Relaxed structures: P213 OsSi(110) on Fd-3m Si(110)

2 cells of OsSi(110) on 3 of Si(110), with [1-10] along [1-1-2]; the film is strained by −0.9% and −0.9% in the plane and +0.8% along its normal. The learned potential PET-MAD placed the film on the substrate, for up to three pairs of terminations. DFT then relaxed up to 6 Å on each side of the interface, with the rest of the substrate held and the rest of the film rigid, and the same atoms of each slab alone.

The interface (6 H, 56 Os and 128 Si atoms), relaxed in r2SCAN+rVV10:
190
Lattice="3.8403 5.431 0 -7.6806 5.431 0 0 0 60.48" pbc="T T F"
H 0.008 2.223 7.059
H -5.749 4.58 7.059
H -1.909 4.58 7.059
H 1.932 4.58 7.059
H -3.832 7.654 7.059
H 0.008 7.654 7.059
Si 0.008 1.355 8.276
Si -5.753 5.451 8.275
Si -1.913 5.451 8.275
Si 1.927 5.451 8.275
Si -3.832 6.786 8.276
Si 0.008 6.786 8.276
Si -3.835 2.723 10.175
Si 0.006 2.723 10.175
Si -5.754 4.077 10.174
Si -1.914 4.077 10.174
Si 1.927 4.077 10.174
Si -3.835 8.154 10.175
Si 0.004 1.359 12.088
Si -5.758 5.435 12.089
Si -1.918 5.435 12.089
Si 1.922 5.435 12.089
Si -3.836 6.79 12.088
Si 0.004 6.79 12.088
Si -3.84 2.716 14.002
Si 0 2.716 14.002
Si -5.76 4.073 14.002
Si -1.92 4.073 14.002
Si 1.92 4.073 14.002
Si -3.84 8.146 14.002
Si 0 1.358 15.923
Si -5.76 5.431 15.923
Si -1.92 5.431 15.923
Si 1.92 5.431 15.923
Si -3.84 6.789 15.923
Si 0 6.789 15.923
Si -3.84 2.716 17.843
Si 0 2.716 17.843
Si -5.76 4.073 17.843
Si -1.92 4.073 17.843
Si 1.92 4.073 17.843
Si -3.84 8.146 17.843
Si 0 1.358 19.763
Si -5.76 5.431 19.763
Si -1.92 5.431 19.763
Si 1.92 5.431 19.763
Si -3.84 6.789 19.763
Si 0 6.789 19.763
Si -3.84 2.716 21.683
Si 0 2.716 21.683
Si -5.76 4.073 21.683
Si -1.92 4.073 21.683
Si 1.92 4.073 21.683
Si -3.84 8.146 21.683
Si 0 1.358 23.603
Si -5.76 5.431 23.603
Si -1.92 5.431 23.603
Si 1.92 5.431 23.603
Si -3.84 6.789 23.603
Si 0 6.789 23.603
Si -0.006 2.858 25.37
Si -1.964 4.086 25.523
Si -0.011 8.134 25.532
Si -1.923 9.447 25.464
Si 1.965 4.103 25.568
Si -3.832 8.072 25.642
Si 0.016 1.398 27.103
Si -5.779 5.479 27.251
Si -1.864 5.268 27.542
Si 1.896 5.536 27.471
Si -0.101 6.783 27.455
Si -3.745 6.708 27.678
Si 0.427 2.46 29.094
Si -3.186 10.187 29.051
Si 2.152 4.216 29.468
Si -1.353 4.038 29.56
Si -0.172 7.162 29.779
Si -3.422 7.911 29.796
Si -1.765 1.382 30.49
Si -5.368 4.292 30.526
Os -7.084 6.247 30.99
Os -3.188 3.589 31.061
Si -3.203 5.854 31.222
Si 0.665 3.13 31.409
Os -1.7 7.615 31.703
Os -0.873 4.866 31.904
Os 2.104 4.88 31.875
Os -4.643 7.56 31.914
Si 0.351 6.776 32.715
Si -3.512 9.526 32.705
Os -1.237 2.131 32.813
Os -5.131 4.876 32.83
Si -2.572 4.077 33.4
Si -6.463 6.811 33.39
Si 0.31 4.183 33.892
Si -3.528 6.88 33.899
Os -1.26 6.277 34.441
Si 2.584 5.897 34.514
Si -1.266 8.623 34.51
Os -5.104 8.97 34.468
Os -2.72 2.213 35.319
Os 0.167 2.234 35.343
Os -6.565 4.931 35.329
Os -3.668 4.943 35.326
Si -1.561 4.144 36.165
Os 0.663 4.938 36.17
Si -5.401 6.859 36.165
Os -3.177 7.654 36.17
Si -0.648 6.873 36.745
Si -4.488 9.589 36.745
Si -1.608 1.445 37.28
Si -5.448 4.161 37.28
Si 0.663 3.212 37.852
Os -3.186 3.567 37.851
Si -3.177 5.927 37.852
Os -7.026 6.283 37.851
Os -0.787 4.928 38.698
Os 2.095 4.937 38.706
Os -4.628 7.644 38.698
Os -1.746 7.652 38.706
Si 0.36 6.859 39.547
Si -3.481 9.575 39.547
Os -1.257 2.223 39.551
Os -5.098 4.938 39.551
Si -2.568 4.158 40.126
Si -6.408 6.873 40.126
Si 0.312 4.161 40.661
Si -3.528 6.876 40.661
Si 2.583 5.927 41.233
Os -1.266 6.283 41.232
Si -1.257 8.643 41.233
Os -5.106 8.998 41.232
Os -2.708 2.213 42.08
Os 0.175 2.221 42.087
Os -6.548 4.928 42.08
Os -3.666 4.937 42.087
Si -1.561 4.144 42.928
Os 0.663 4.938 42.933
Si -5.401 6.859 42.928
Os -3.177 7.654 42.933
Si -0.648 6.873 43.508
Si -4.488 9.589 43.508
Si -1.608 1.445 44.043
Si -5.448 4.161 44.043
Si 0.663 3.212 44.615
Os -3.186 3.567 44.614
Si -3.177 5.927 44.615
Os -7.026 6.283 44.614
Os -0.787 4.928 45.461
Os 2.095 4.937 45.469
Os -4.628 7.644 45.461
Os -1.746 7.652 45.469
Os -1.257 2.223 46.315
Os -5.098 4.938 46.315
Si 0.36 6.859 46.31
Si -3.481 9.575 46.31
Si -2.568 4.158 46.889
Si -6.408 6.873 46.889
Si 0.312 4.161 47.425
Si -3.528 6.876 47.425
Si 2.583 5.927 47.996
Os -1.266 6.283 47.995
Si -1.257 8.643 47.996
Os -5.106 8.998 47.995
Os -2.724 2.227 48.807
Os 0.168 2.242 48.834
Os -6.565 4.942 48.807
Os -3.673 4.958 48.834
Si -1.538 4.195 49.655
Os 0.689 4.938 49.686
Si -5.378 6.91 49.655
Os -3.151 7.653 49.686
Si -0.681 6.875 50.281
Si -4.521 9.59 50.281
Si -1.557 1.553 50.755
Si -5.397 4.269 50.755
Os -3.164 3.575 51.281
Os -7.004 6.29 51.281
Si 0.703 3.299 51.558
Si -3.138 6.015 51.558
Os -0.833 5.069 52.158
Os 2.124 5.116 52.212
Os -4.673 7.785 52.158
Os -1.717 7.831 52.212
Si 0.453 6.917 52.923
Si -3.388 9.632 52.923
Os -1.139 2.328 52.984
Os -4.979 5.044 52.984
Si -2.619 4.22 53.537
Si -6.459 6.935 53.537

The strained slab of P213 OsSi(110) alone (56 Os and 56 Si atoms), relaxed in r2SCAN+rVV10:
112
Lattice="3.8403 5.431 0 -7.6806 5.431 0 0 0 36" pbc="T T F"
Si -1.738 1.575 6.496
Si -5.578 4.291 6.496
Os 0.554 0.802 7.111
Si 0.578 3.182 7.054
Os -3.286 3.518 7.111
Si -3.263 5.897 7.053
Os -1.007 4.905 7.881
Os 1.89 4.983 7.939
Os -4.847 7.62 7.881
Os -1.95 7.698 7.938
Si 0.269 6.848 8.42
Si -3.572 9.563 8.42
Os -1.322 2.237 8.813
Os -5.162 4.952 8.813
Si -2.722 4.122 9.322
Si -6.562 6.838 9.322
Si 0.275 4.23 9.767
Si -3.565 6.946 9.767
Si 2.504 5.955 10.426
Os -1.273 6.327 10.372
Si -1.336 8.671 10.426
Os -5.114 9.042 10.372
Os -2.757 2.302 11.268
Os 0.139 2.311 11.281
Os -6.598 5.018 11.268
Os -3.702 5.026 11.281
Si -1.578 4.223 12.086
Os 0.645 5.018 12.09
Si -5.418 6.939 12.086
Os -3.195 7.733 12.09
Si -0.665 6.953 12.665
Si -4.506 9.668 12.665
Si -1.626 1.525 13.2
Si -5.466 4.24 13.2
Os 0.637 0.931 13.771
Si 0.646 3.291 13.772
Os -3.203 3.647 13.771
Si -3.195 6.007 13.772
Os -0.805 5.008 14.618
Os 2.077 5.016 14.626
Os -4.645 7.723 14.618
Os -1.763 7.732 14.626
Os -1.275 2.302 15.472
Os -5.115 5.018 15.472
Si 0.342 6.939 15.467
Si -3.498 9.654 15.467
Si -2.585 4.237 16.046
Si -6.426 6.953 16.046
Si 0.294 4.24 16.581
Si -3.546 6.956 16.581
Os 2.557 3.647 17.152
Si 2.566 6.007 17.153
Os -1.283 6.362 17.152
Si -1.275 8.723 17.153
Os -2.725 2.292 18
Os 0.157 2.301 18.007
Os -6.565 5.008 18
Os -3.683 5.016 18.007
Si -1.578 4.223 18.849
Si -5.418 6.939 18.849
Os 0.645 5.018 18.853
Os -3.195 7.733 18.853
Si -0.665 6.953 19.428
Si -4.506 9.668 19.428
Si -1.626 1.525 19.963
Si -5.466 4.24 19.963
Os 0.637 0.931 20.534
Si 0.646 3.291 20.535
Os -3.203 3.647 20.534
Si -3.195 6.007 20.535
Os -0.805 5.008 21.381
Os 2.077 5.016 21.389
Os -4.645 7.723 21.381
Os -1.763 7.732 21.389
Os -1.275 2.302 22.235
Os -5.115 5.018 22.235
Si 0.342 6.939 22.23
Si -3.498 9.654 22.23
Si -2.585 4.237 22.809
Si -6.426 6.953 22.809
Si 0.294 4.24 23.345
Si -3.546 6.956 23.345
Os 2.557 3.647 23.915
Si 2.566 6.007 23.916
Os -1.283 6.362 23.915
Si -1.275 8.723 23.916
Os -2.742 2.306 24.727
Os -6.582 5.022 24.727
Os 0.15 2.322 24.754
Os -3.69 5.037 24.754
Si -1.555 4.274 25.575
Os 0.672 5.017 25.606
Si -5.396 6.99 25.575
Os -3.169 7.733 25.606
Si -0.699 6.954 26.201
Si -4.539 9.67 26.201
Si -1.575 1.632 26.675
Si -5.415 4.348 26.675
Os 0.659 0.939 27.201
Os -3.181 3.654 27.201
Si 0.685 3.379 27.478
Si -3.155 6.094 27.478
Os -0.85 5.149 28.078
Os 2.106 5.195 28.132
Os -4.69 7.864 28.078
Os -1.734 7.911 28.132
Si 0.435 6.996 28.843
Si -3.405 9.712 28.843
Os -1.156 2.408 28.904
Os -4.996 5.123 28.904
Si -2.636 4.299 29.457
Si -6.476 7.015 29.457
